Relaxed structures from a DFT study of Nb on W's site beside an adatom of H in free-standing monolayer 2H-WSe2

They can include metastable forms and reference structures, such as a clean host or a free molecule. Learned potentials proposed many of the starting structures, and made any amorphous part.

A slab (HNbSe72W35), relaxed in rev-vdW-DF2:
109
Lattice="19.8263 0 0 -9.9132 17.1701 0 0 0 19" pbc="T T F"
Se 0 1.945 7.748
Se 3.299 1.906 7.743
Se 6.607 1.911 7.718
Se 9.913 1.91 7.71
Se 13.22 1.911 7.718
Se 16.527 1.906 7.743
Se -1.657 4.772 7.73
Se 1.657 4.772 7.73
Se 4.957 4.768 7.718
Se 8.261 4.771 7.709
Se 11.565 4.771 7.709
Se 14.869 4.768 7.718
Se -3.305 7.633 7.71
Se 0 7.628 7.716
Se 3.305 7.633 7.71
Se 6.609 7.631 7.709
Se 9.913 7.632 7.707
Se 13.217 7.631 7.709
Se -4.955 10.492 7.707
Se -1.651 10.492 7.707
Se 1.651 10.492 7.707
Se 4.954 10.492 7.707
Se 8.263 10.495 7.713
Se 11.564 10.495 7.713
Se -6.605 13.35 7.721
Se -3.303 13.355 7.711
Se 0 13.354 7.707
Se 3.303 13.355 7.711
Se 6.605 13.35 7.721
Se 9.913 13.364 7.732
Se -8.236 16.206 7.74
Se -4.949 16.218 7.724
Se -1.65 16.217 7.709
Se 1.65 16.217 7.709
Se 4.949 16.218 7.725
Se 8.235 16.206 7.74
W 3.329 -0.002 9.421
W 6.622 0 9.398
W 9.913 0 9.391
W 13.204 0 9.398
W 16.497 -0.002 9.421
W 1.667 2.883 9.43
W 4.961 2.865 9.408
W 8.263 2.865 9.393
W 11.563 2.865 9.393
W 14.865 2.865 9.408
W 18.159 2.883 9.43
W -3.313 5.736 9.4
W 0 5.731 9.407
W 3.313 5.736 9.4
W 6.612 5.726 9.393
W 9.913 5.725 9.39
W 13.214 5.726 9.393
W -4.957 8.587 9.39
W -1.653 8.588 9.392
W 1.653 8.588 9.392
W 4.957 8.587 9.39
W 8.262 8.585 9.39
W 11.564 8.585 9.39
W -6.602 11.437 9.394
W -3.302 11.445 9.39
W 0 11.447 9.388
W 3.302 11.445 9.39
W 6.602 11.437 9.394
W 9.913 11.445 9.399
W -8.247 14.291 9.415
W -4.947 14.304 9.4
W -1.649 14.308 9.391
W 1.649 14.308 9.391
W 4.947 14.304 9.4
W 8.247 14.291 9.415
Nb 0 0.007 9.454
Se 3.326 1.912 11.102
Se 6.621 1.91 11.08
Se 9.913 1.909 11.073
Se 13.205 1.91 11.08
Se 16.501 1.912 11.102
Se -1.671 4.809 11.095
Se 1.67 4.809 11.095
Se 4.966 4.779 11.081
Se 8.264 4.773 11.073
Se 11.562 4.773 11.073
Se 14.86 4.779 11.081
Se -3.309 7.644 11.077
Se 0 7.645 11.078
Se 3.308 7.644 11.077
Se 6.611 7.634 11.072
Se 9.913 7.632 11.071
Se 13.216 7.634 11.072
Se -4.951 10.489 11.074
Se -1.65 10.495 11.072
Se 1.65 10.495 11.072
Se 4.951 10.489 11.074
Se 8.259 10.487 11.075
Se 11.567 10.487 11.075
Se -6.588 13.33 11.084
Se -3.294 13.349 11.075
Se 3.294 13.349 11.075
Se 6.588 13.33 11.084
Se 9.913 13.341 11.09
Se 0 13.352 11.072
Se -8.167 16.158 11.126
Se -4.923 16.209 11.088
Se -1.643 16.213 11.076
Se 1.643 16.213 11.076
Se 4.923 16.209 11.088
Se 8.167 16.158 11.126
Se 0 2.088 11.176
H -0.001 0.333 11.293

A slab (HNbSe162W80), relaxed in r2SCAN+rVV10:
244
Lattice="29.6926 0 0 -14.8463 25.7145 0 0 0 19" pbc="T T F"
Se 6.596 1.907 7.739
Se 9.897 1.906 7.721
Se 13.196 1.906 7.713
Se 16.496 1.906 7.712
Se 19.796 1.906 7.72
Se 23.096 1.907 7.738
Se 4.949 4.76 7.74
Se 8.247 4.762 7.724
Se 11.547 4.762 7.714
Se 14.846 4.762 7.71
Se 18.146 4.762 7.714
Se 21.445 4.762 7.724
Se 24.744 4.76 7.74
Se -3.3 7.621 7.73
Se 0 7.615 7.738
Se 3.3 7.621 7.73
Se 6.598 7.618 7.722
Se 9.897 7.619 7.714
Se 13.197 7.619 7.709
Se 16.496 7.619 7.709
Se 19.795 7.619 7.713
Se 23.094 7.618 7.722
Se -4.949 10.476 7.716
Se -1.649 10.474 7.72
Se 1.649 10.474 7.72
Se 4.949 10.476 7.716
Se 8.248 10.476 7.712
Se 11.547 10.476 7.709
Se 14.846 10.477 7.708
Se 18.145 10.476 7.709
Se 21.444 10.476 7.712
Se -6.598 13.333 7.71
Se -3.299 13.332 7.711
Se 0 13.331 7.712
Se 3.299 13.332 7.711
Se 6.598 13.333 7.71
Se 9.898 13.334 7.709
Se 13.197 13.334 7.71
Se 16.496 13.334 7.71
Se 19.795 13.334 7.71
Se -8.247 16.19 7.712
Se -4.948 16.19 7.709
Se -1.649 16.189 7.708
Se 1.649 16.189 7.708
Se 4.948 16.19 7.709
Se 8.247 16.19 7.711
Se 11.547 16.192 7.715
Se 14.846 16.192 7.717
Se 18.145 16.192 7.715
Se -9.894 19.046 7.721
Se -6.597 19.048 7.715
Se -3.299 19.047 7.709
Se 0 19.047 7.708
Se 3.299 19.047 7.709
Se 6.597 19.048 7.714
Se 9.894 19.046 7.721
Se 13.198 19.051 7.729
Se 16.495 19.051 7.729
Se -11.542 21.9 7.742
Se -8.246 21.905 7.728
Se -4.948 21.905 7.716
Se -1.649 21.905 7.71
Se 1.649 21.905 7.71
Se 4.948 21.905 7.716
Se 8.246 21.905 7.727
Se 11.542 21.9 7.742
Se -9.888 24.764 7.747
Se -6.594 24.762 7.725
Se -3.298 24.763 7.715
Se 0 24.763 7.711
Se 3.298 24.763 7.714
Se 6.594 24.762 7.725
Se 9.888 24.764 7.747
Se 0 1.947 7.773
Se 3.295 1.903 7.769
Se 26.398 1.903 7.768
Se -1.654 4.764 7.757
Se 1.654 4.764 7.757
Se 14.846 21.914 7.754
Se -13.167 24.75 7.761
Se 13.167 24.75 7.761
W 3.327 -0.002 9.429
W 6.616 -0.001 9.402
W 9.905 0 9.385
W 13.199 0 9.377
W 16.494 0 9.377
W 19.788 0 9.385
W 23.077 -0.001 9.402
W 26.366 -0.002 9.429
W 1.667 2.878 9.441
W 4.956 2.861 9.415
W 8.255 2.86 9.392
W 11.55 2.858 9.38
W 14.846 2.858 9.376
W 18.142 2.858 9.38
W 21.438 2.86 9.392
W 24.736 2.861 9.414
W 28.025 2.878 9.441
W -3.31 5.73 9.407
W 0 5.724 9.416
W 3.31 5.73 9.407
W 6.604 5.718 9.394
W 9.901 5.717 9.382
W 13.198 5.716 9.376
W 16.495 5.716 9.376
W 19.791 5.717 9.382
W 23.088 5.718 9.393
W -4.953 8.578 9.387
W -1.652 8.578 9.394
W 1.652 8.578 9.394
W 4.953 8.578 9.387
W 8.251 8.574 9.38
W 11.549 8.573 9.375
W 14.846 8.572 9.373
W 18.144 8.573 9.375
W 21.442 8.574 9.38
W -6.6 11.431 9.377
W -3.3 11.431 9.38
W 0 11.432 9.382
W 3.3 11.431 9.38
W 6.6 11.431 9.377
W 9.898 11.429 9.374
W 13.197 11.429 9.373
W 16.495 11.429 9.373
W 19.794 11.429 9.374
W -8.247 14.284 9.375
W -4.948 14.286 9.375
W -1.649 14.287 9.375
W 1.649 14.287 9.375
W 4.948 14.286 9.375
W 8.247 14.284 9.375
W 11.547 14.284 9.376
W 14.846 14.284 9.376
W 18.146 14.284 9.376
W -9.894 17.138 9.381
W -6.596 17.14 9.377
W -3.298 17.142 9.374
W 0 17.142 9.372
W 3.298 17.142 9.373
W 6.596 17.14 9.376
W 9.894 17.138 9.381
W 13.196 17.139 9.384
W 16.496 17.139 9.385
W -11.538 19.987 9.395
W -8.242 19.995 9.386
W -4.945 19.998 9.378
W -1.648 19.999 9.374
W 1.648 19.999 9.374
W 4.945 19.998 9.378
W 8.242 19.995 9.386
W 11.538 19.987 9.395
W 14.846 19.996 9.402
W -13.182 22.837 9.421
W 13.182 22.837 9.421
W -9.885 22.851 9.404
W -6.59 22.855 9.388
W -3.295 22.856 9.378
W 0 22.857 9.375
W 3.295 22.856 9.378
W 6.59 22.855 9.388
W 9.885 22.851 9.404
Nb 0 0.006 9.457
Se 13.2 1.905 11.043
Se 16.492 1.905 11.043
Se 11.553 4.764 11.044
Se 14.846 4.764 11.041
Se 18.14 4.764 11.044
Se 9.903 7.623 11.044
Se 13.198 7.621 11.039
Se 16.494 7.621 11.039
Se 19.79 7.623 11.044
Se -4.953 10.486 11.047
Se 4.953 10.486 11.047
Se 8.251 10.48 11.042
Se 11.549 10.478 11.039
Se 14.846 10.477 11.038
Se 18.144 10.478 11.039
Se 21.441 10.48 11.042
Se -6.598 13.335 11.041
Se -3.299 13.338 11.042
Se 0 13.339 11.042
Se 3.299 13.338 11.041
Se 6.598 13.335 11.04
Se 9.897 13.332 11.04
Se 13.196 13.331 11.04
Se 16.496 13.331 11.04
Se 19.795 13.332 11.04
Se -8.243 16.185 11.042
Se -4.946 16.189 11.04
Se -1.649 16.191 11.039
Se 1.649 16.191 11.038
Se 4.946 16.189 11.04
Se 8.243 16.185 11.042
Se 11.544 16.184 11.045
Se 14.846 16.183 11.047
Se 18.148 16.184 11.045
Se -6.59 19.041 11.045
Se -3.295 19.045 11.04
Se 0 19.046 11.038
Se 3.295 19.045 11.04
Se 6.59 19.041 11.045
Se -4.939 21.899 11.047
Se -1.646 21.902 11.041
Se 1.646 21.902 11.041
Se 4.939 21.9 11.046
Se -3.29 24.76 11.046
Se 0 24.76 11.042
Se 3.29 24.76 11.045
Se 3.326 1.909 11.094
Se 6.618 1.907 11.067
Se 9.908 1.905 11.051
Se 19.784 1.905 11.05
Se 23.075 1.907 11.066
Se 26.367 1.909 11.094
Se -1.67 4.805 11.087
Se 1.67 4.805 11.087
Se 4.964 4.775 11.07
Se 8.259 4.767 11.054
Se 21.434 4.767 11.054
Se 24.728 4.775 11.069
Se -3.308 7.64 11.062
Se 0 7.639 11.066
Se 3.308 7.64 11.062
Se 6.606 7.628 11.052
Se 23.086 7.628 11.051
Se -1.651 10.488 11.05
Se 1.651 10.488 11.051
Se -9.886 19.034 11.053
Se 9.886 19.034 11.053
Se 13.192 19.034 11.058
Se 16.5 19.034 11.058
Se -11.523 21.876 11.071
Se -8.231 21.894 11.058
Se 8.231 21.894 11.058
Se 11.523 21.876 11.071
Se 14.846 21.887 11.078
Se -13.107 24.706 11.115
Se 13.107 24.706 11.115
Se -9.859 24.752 11.077
Se -6.578 24.757 11.058
Se 6.578 24.757 11.057
Se 9.859 24.752 11.076
Se 0 2.086 11.179
H -0.002 0.39 11.292

A slab (HNbSe72W35, charge -1, net moment 1 μB), relaxed in rev-vdW-DF2:
109
Lattice="19.8263 0 0 -9.9132 17.1701 0 0 0 19" pbc="T T F"
Se 0.002 1.922 7.221
Se 3.296 1.903 7.231
Se 6.603 1.906 7.216
Se 9.907 1.907 7.207
Se 13.214 1.908 7.202
Se 16.521 1.922 7.19
Se -1.65 4.773 7.219
Se 1.653 4.773 7.224
Se 4.952 4.769 7.22
Se 8.256 4.77 7.213
Se 11.562 4.773 7.206
Se 14.869 4.778 7.204
Se -3.302 7.636 7.212
Se 0.002 7.634 7.218
Se 3.304 7.635 7.22
Se 6.606 7.634 7.219
Se 9.91 7.635 7.215
Se 13.218 7.635 7.212
Se -4.955 10.494 7.216
Se -1.65 10.493 7.216
Se 1.654 10.493 7.218
Se 4.958 10.497 7.225
Se 8.259 10.498 7.225
Se 11.566 10.497 7.22
Se -6.609 13.352 7.227
Se -3.305 13.352 7.217
Se 0 13.351 7.213
Se 3.31 13.352 7.221
Se 6.621 13.355 7.241
Se -8.245 16.2 7.229
Se -4.953 16.212 7.221
Se -1.654 16.212 7.211
Se 1.641 16.21 7.202
Se 4.931 16.207 7.184
Se 8.241 16.193 7.233
Se 9.905 13.368 7.251
W 16.476 0.012 8.838
W 1.652 2.875 8.911
W 4.955 2.861 8.901
W 8.259 2.861 8.891
W 11.562 2.863 8.883
W 14.869 2.867 8.879
W 18.168 2.864 8.899
W -3.308 5.731 8.891
W 0 5.731 8.901
W 3.304 5.731 8.902
W 6.607 5.724 8.897
W 9.912 5.723 8.891
W 13.217 5.724 8.887
W -4.954 8.585 8.894
W -1.651 8.588 8.897
W 1.651 8.589 8.901
W 4.955 8.587 8.902
W 8.259 8.585 8.9
W 11.567 8.584 8.895
W -6.602 11.441 8.903
W -3.3 11.445 8.897
W 0.001 11.447 8.897
W 3.301 11.446 8.902
W 6.606 11.443 8.912
W 9.916 11.438 8.905
W -8.246 14.297 8.923
W -4.95 14.304 8.904
W -1.649 14.306 8.895
W 1.649 14.309 8.892
W 4.959 14.316 8.9
W 8.256 14.308 8.95
W -6.591 17.163 8.909
W -3.297 17.166 8.896
W -0.001 17.168 8.888
W 3.29 17.164 8.878
Nb 9.908 17.163 8.949
Se 3.305 1.908 10.584
Se 6.612 1.906 10.576
Se 9.915 1.908 10.568
Se 13.216 1.907 10.556
Se 16.515 1.891 10.555
Se -0.004 1.958 10.618
Se -1.662 4.775 10.575
Se 1.653 4.783 10.585
Se 4.957 4.77 10.58
Se 8.262 4.767 10.573
Se 11.566 4.766 10.567
Se 14.868 4.766 10.568
Se -3.305 7.632 10.575
Se -0.002 7.636 10.582
Se 3.303 7.635 10.583
Se 6.608 7.629 10.58
Se 9.915 7.627 10.574
Se 13.219 7.627 10.572
Se -4.95 10.487 10.579
Se -1.65 10.493 10.579
Se 1.649 10.495 10.583
Se 4.95 10.49 10.586
Se 8.262 10.486 10.588
Se 11.572 10.484 10.582
Se -6.592 13.341 10.593
Se 6.588 13.343 10.602
Se 9.925 13.335 10.598
Se -3.296 13.351 10.58
Se 0.002 13.355 10.576
Se 3.302 13.362 10.576
Se -8.21 16.197 10.622
Se -4.938 16.212 10.585
Se -1.645 16.214 10.575
Se 1.65 16.218 10.57
Se 4.954 16.232 10.561
Se 8.304 16.151 10.756
H 9.324 15.506 11.816

A slab (HNbSe162W80, charge -1, net moment 1 μB), relaxed in r2SCAN+rVV10:
244
Lattice="29.6926 0 0 -14.8463 25.7145 0 0 0 19" pbc="T T F"
Se 0.005 1.921 7.248
Se 6.594 1.902 7.242
Se 9.894 1.903 7.231
Se 13.193 1.903 7.224
Se 16.492 1.903 7.218
Se 19.791 1.902 7.214
Se 23.092 1.904 7.214
Se 26.396 1.927 7.205
Se -1.646 4.768 7.239
Se 1.652 4.766 7.247
Se 4.945 4.76 7.243
Se 8.244 4.761 7.235
Se 11.543 4.761 7.227
Se 14.843 4.762 7.22
Se 18.143 4.762 7.216
Se 21.444 4.765 7.214
Se 24.745 4.772 7.217
Se -3.296 7.626 7.225
Se 0.002 7.623 7.236
Se 3.299 7.623 7.239
Se 6.595 7.619 7.237
Se 9.894 7.619 7.231
Se 13.193 7.62 7.225
Se 16.493 7.621 7.22
Se 19.794 7.622 7.217
Se 23.096 7.624 7.219
Se -4.946 10.481 7.223
Se -1.647 10.48 7.229
Se 1.651 10.479 7.234
Se 4.948 10.478 7.236
Se 8.246 10.477 7.235
Se 11.544 10.478 7.231
Se 14.844 10.479 7.226
Se 18.144 10.479 7.222
Se 21.445 10.48 7.221
Se -6.596 13.336 7.225
Se -3.297 13.336 7.227
Se 0.002 13.335 7.23
Se 3.3 13.335 7.234
Se 6.598 13.335 7.236
Se 9.896 13.336 7.236
Se 13.194 13.336 7.233
Se 16.495 13.336 7.229
Se 19.795 13.336 7.226
Se -8.246 16.191 7.229
Se -4.946 16.191 7.227
Se -1.647 16.191 7.228
Se 1.651 16.19 7.231
Se 4.95 16.191 7.236
Se 8.248 16.192 7.24
Se 11.546 16.194 7.242
Se 14.844 16.194 7.239
Se 18.146 16.192 7.233
Se -9.894 19.047 7.238
Se -6.596 19.047 7.231
Se -3.297 19.046 7.228
Se 0.001 19.046 7.228
Se 3.3 19.045 7.231
Se 6.6 19.046 7.238
Se 9.899 19.049 7.248
Se 16.497 19.05 7.245
Se -8.246 21.903 7.239
Se -4.947 21.902 7.23
Se -1.65 21.902 7.226
Se 1.648 21.901 7.225
Se 4.947 21.899 7.227
Se 8.253 21.899 7.241
Se 9.867 24.745 7.2
Se -9.891 24.758 7.247
Se -6.596 24.759 7.235
Se -3.3 24.76 7.227
Se -0.003 24.759 7.222
Se 3.293 24.757 7.22
Se 6.585 24.754 7.216
Se 3.293 1.9 7.258
Se 13.195 19.051 7.251
Se -11.545 21.9 7.253
Se 11.56 21.903 7.268
Se 14.839 21.915 7.279
Se -13.177 24.745 7.257
Se 13.175 24.737 7.268
W 26.335 0.021 8.836
W 13.198 -0.002 8.889
W 16.493 -0.001 8.884
W 19.788 -0.002 8.882
W -1.656 2.865 8.906
W 1.652 2.873 8.921
W 4.95 2.858 8.911
W 8.25 2.856 8.9
W 11.547 2.856 8.891
W 14.845 2.856 8.885
W 18.143 2.857 8.88
W 21.439 2.859 8.876
W 24.742 2.866 8.877
W -3.305 5.726 8.89
W 0 5.726 8.905
W 3.301 5.725 8.908
W 6.598 5.716 8.903
W 9.897 5.714 8.895
W 13.196 5.714 8.888
W 16.495 5.714 8.882
W 19.794 5.715 8.879
W 23.092 5.718 8.881
W -4.949 8.577 8.887
W -1.65 8.579 8.895
W 1.649 8.578 8.902
W 4.949 8.576 8.902
W 8.247 8.572 8.899
W 11.546 8.571 8.893
W 14.846 8.571 8.888
W 18.145 8.572 8.884
W 21.444 8.574 8.883
W -6.598 11.431 8.887
W -3.299 11.433 8.891
W 0 11.433 8.896
W 3.299 11.432 8.9
W 6.598 11.431 8.9
W 9.896 11.429 8.898
W 13.196 11.428 8.894
W 16.496 11.428 8.89
W 19.796 11.429 8.887
W -8.245 14.285 8.891
W -4.947 14.286 8.891
W -1.649 14.288 8.893
W 1.649 14.288 8.897
W 4.948 14.287 8.9
W 8.246 14.286 8.902
W 11.546 14.285 8.902
W 14.847 14.284 8.898
W 18.147 14.284 8.893
W -9.892 17.139 8.898
W -6.594 17.141 8.894
W -3.297 17.142 8.893
W 0.001 17.143 8.894
W 3.298 17.143 8.898
W 6.596 17.143 8.903
W 9.895 17.14 8.908
W 13.196 17.14 8.909
W 16.499 17.139 8.903
W -11.537 19.991 8.911
W -8.24 19.995 8.901
W -4.944 19.997 8.895
W -1.648 19.999 8.892
W 1.649 19.999 8.893
W 4.946 19.998 8.897
W 8.242 19.997 8.908
W 11.542 19.993 8.922
W 14.85 19.988 8.916
W -13.18 22.842 8.933
W -9.887 22.85 8.912
W -6.591 22.853 8.9
W -3.296 22.855 8.893
W 0 22.856 8.889
W 3.296 22.855 8.889
W 6.591 22.857 8.892
W 9.896 22.86 8.907
W -11.525 25.708 8.92
W -8.236 25.71 8.906
W -4.944 25.712 8.896
W 8.23 25.708 8.876
W 13.192 22.848 8.963
Nb 14.845 25.71 8.964
Se 16.497 1.905 10.547
Se 19.794 1.906 10.543
Se 23.089 1.906 10.536
Se 26.383 1.893 10.542
Se 14.848 4.761 10.549
Se 18.146 4.761 10.544
Se 21.442 4.761 10.543
Se 24.737 4.763 10.548
Se 16.497 7.617 10.549
Se 19.795 7.618 10.546
Se 23.092 7.62 10.548
Se 3.296 24.763 10.549
Se 9.889 24.779 10.546
Se 3.303 1.907 10.578
Se 6.605 1.904 10.569
Se 9.902 1.903 10.56
Se 13.2 1.904 10.553
Se -0.005 1.963 10.613
Se -1.662 4.775 10.563
Se 1.651 4.782 10.576
Se 4.951 4.766 10.571
Se 8.251 4.762 10.563
Se 11.55 4.761 10.556
Se -3.304 7.626 10.556
Se -0.004 7.629 10.566
Se 3.299 7.629 10.569
Se 6.599 7.621 10.565
Se 9.899 7.619 10.56
Se 13.199 7.618 10.554
Se -4.95 10.479 10.553
Se -1.652 10.482 10.559
Se 1.648 10.483 10.564
Se 4.948 10.48 10.566
Se 8.248 10.476 10.563
Se 11.548 10.474 10.56
Se 14.848 10.474 10.555
Se 18.147 10.474 10.551
Se 21.445 10.475 10.55
Se -6.597 13.332 10.554
Se -3.299 13.335 10.557
Se -0.001 13.337 10.561
Se 3.297 13.336 10.564
Se 6.596 13.334 10.566
Se 9.897 13.331 10.565
Se 13.198 13.33 10.562
Se 16.499 13.329 10.558
Se 19.798 13.33 10.555
Se -8.242 16.185 10.559
Se -4.945 16.188 10.558
Se -1.649 16.191 10.558
Se 1.648 16.192 10.561
Se 4.945 16.191 10.565
Se 8.243 16.188 10.569
Se 11.546 16.186 10.571
Se 14.85 16.184 10.567
Se 18.151 16.184 10.562
Se -9.885 19.038 10.568
Se -6.59 19.043 10.562
Se -3.295 19.046 10.558
Se 0 19.048 10.558
Se 3.295 19.049 10.561
Se 6.59 19.048 10.569
Se 9.887 19.041 10.578
Se 13.197 19.038 10.581
Se 16.506 19.035 10.575
Se -11.526 21.888 10.585
Se -8.234 21.898 10.569
Se -4.94 21.901 10.561
Se -1.646 21.904 10.556
Se 1.648 21.905 10.555
Se 4.943 21.907 10.557
Se 8.238 21.911 10.564
Se 11.521 21.891 10.596
Se 14.861 21.878 10.591
Se -13.138 24.74 10.617
Se -9.873 24.757 10.578
Se -6.586 24.758 10.566
Se -3.293 24.76 10.557
Se 0.001 24.762 10.552
Se 6.59 24.766 10.551
Se 13.236 24.693 10.764
H 14.228 24.064 11.8

A slab (HNbSe72W35, charge -2), relaxed in rev-vdW-DF2:
109
Lattice="19.8263 0 0 -9.9132 17.1701 0 0 0 19" pbc="T T F"
Se 0 1.933 7.196
Se 3.294 1.901 7.211
Se 6.603 1.901 7.204
Se 9.913 1.901 7.199
Se 13.223 1.901 7.204
Se 16.532 1.901 7.211
Se -1.652 4.776 7.204
Se 1.652 4.776 7.204
Se 4.951 4.766 7.199
Se 8.257 4.763 7.191
Se 11.569 4.763 7.191
Se 14.876 4.766 7.199
Se -3.301 7.636 7.197
Se 0 7.636 7.202
Se 3.301 7.636 7.197
Se 6.6 7.627 7.185
Se 9.913 7.625 7.18
Se 13.227 7.627 7.185
Se -4.956 10.501 7.199
Se -1.65 10.495 7.204
Se 1.65 10.495 7.204
Se 4.956 10.501 7.199
Se 8.247 10.484 7.159
Se 11.58 10.483 7.159
Se -6.629 13.362 7.232
Se -3.314 13.352 7.213
Se 0 13.352 7.208
Se 3.314 13.352 7.213
Se 6.629 13.362 7.232
Se 9.913 13.382 7.202
Se -8.244 16.177 7.223
Se -4.955 16.207 7.208
Se -1.653 16.209 7.205
Se 1.652 16.209 7.205
Se 4.955 16.207 7.208
Se 8.244 16.177 7.223
W 9.914 11.441 8.791
Nb 0 0.007 8.918
W -1.651 2.878 8.89
W 1.651 2.878 8.89
W 4.952 2.862 8.882
W 8.26 2.86 8.876
W 11.566 2.86 8.876
W 14.874 2.862 8.882
W -3.305 5.733 8.88
W 0 5.734 8.884
W 3.305 5.733 8.88
W 6.608 5.724 8.871
W 9.913 5.719 8.864
W 13.218 5.724 8.871
W -4.955 8.587 8.873
W -1.652 8.589 8.883
W 1.652 8.589 8.883
W 4.956 8.587 8.873
W 8.257 8.585 8.853
W 11.569 8.585 8.853
W -3.302 11.441 8.887
W 0 11.444 8.888
W 3.302 11.441 8.887
W 6.621 11.431 8.875
W 13.205 11.431 8.875
W -4.956 14.311 8.899
W -1.652 14.303 8.888
W 1.652 14.303 8.888
W 4.956 14.311 8.899
W -6.593 17.165 8.89
W -3.301 17.163 8.886
W 0 17.165 8.883
W 3.301 17.163 8.886
W 6.593 17.165 8.89
W 8.303 14.288 8.951
W 11.523 14.288 8.951
Se 6.617 7.638 10.548
Se 9.913 7.636 10.531
Se 13.209 7.638 10.548
Se 8.3 10.508 10.53
Se 11.526 10.507 10.53
Se 3.302 1.91 10.565
Se 6.608 1.909 10.558
Se 9.913 1.91 10.557
Se 13.218 1.909 10.558
Se 16.524 1.91 10.565
Se 0 1.958 10.602
Se -1.657 4.785 10.565
Se 1.657 4.785 10.565
Se 4.959 4.774 10.557
Se 8.263 4.772 10.55
Se 11.563 4.772 10.55
Se 14.867 4.774 10.557
Se -3.31 7.638 10.56
Se 0 7.637 10.565
Se 3.31 7.638 10.56
Se -4.968 10.488 10.557
Se -1.652 10.49 10.569
Se 1.652 10.49 10.57
Se 4.968 10.489 10.557
Se -6.603 13.331 10.58
Se -3.305 13.347 10.57
Se 3.304 13.347 10.57
Se 6.603 13.331 10.581
Se 0 13.351 10.568
Se -8.229 16.212 10.618
Se -4.949 16.218 10.577
Se -1.65 16.213 10.567
Se 1.65 16.213 10.567
Se 4.949 16.218 10.577
Se 8.228 16.212 10.618
Se 9.913 13.474 10.773
H 9.913 14.791 11.841
